Computed properties of Zn4P2S (P4/mmm)

This crystal was derived from Mg4As2S (P4/mmm; itself a randomly generated crystal) by replacing Mg by Zn, then replacing As by P.

Method
We optimised the atoms and lattice with plane-wave PBE in VASP, keeping the symmetry. For comparison we relaxed it with the machine-learned potential MACE-MPA-0.

Computing times, on virtual CPUs of a shared server
Method | k-points | One run
PBE (VASP) | 7×7×7 | 80 s on 1 CPU
MACE-MPA-0 | n/a | under 1 s on 1 CPU
One run is the wall time to compute the 7-atom cell from scratch, at fixed geometry with those k-points, plus any analysis of its bands, orbitals and charges, which differs between methods.

A machine-learned potential finds that this structure, once disturbed, distorts and gains at least 178 meV per atom. The density of states is a broadened average over interpolated bands, and can be 20% or more from the value at the Fermi level itself. In a related crystal, the density of states at E_F still moved on a denser k-mesh. The formation energy's elemental references include orthorhombic P and the S8 molecule.

Structure
The crystal is tetragonal (P4/mmm). Its primitive cell in JSON:
{"lattice_angstrom": [[5.0396, 0.0, 0.0], [0.0, 5.0396, 0.0], [0.0, 0.0, 4.9807]], "species": ["Zn", "Zn", "Zn", "Zn", "S", "P", "P"], "fractional": [[0.0, 0.0, 0.5], [0.5, 0.0, 0.0], [0.5, 0.5, 0.5], [0.0, 0.5, 0.0], [0.5, 0.5, 0.0], [0.5, 0.0, 0.5], [0.0, 0.5, 0.5]]}

Properties
Property | PBE | MACE-MPA-0
Formation energy (eV/atom) | 0.005 | −0.015
Volume per atom (Å³) | 18.07 | 18.23
Bulk modulus (GPa) | n/a | 66
Density of states at E_F (states/eV per atom) | 0.29 | n/a
Highest phonon at Γ (cm⁻¹) | n/a | 253

It has no band gap in PBE.

Stability
At 0 K, local-orbital PBE+D3 in the program CP2K finds it unstable, with imaginary vibration at the zone centre (down to 173i cm⁻¹).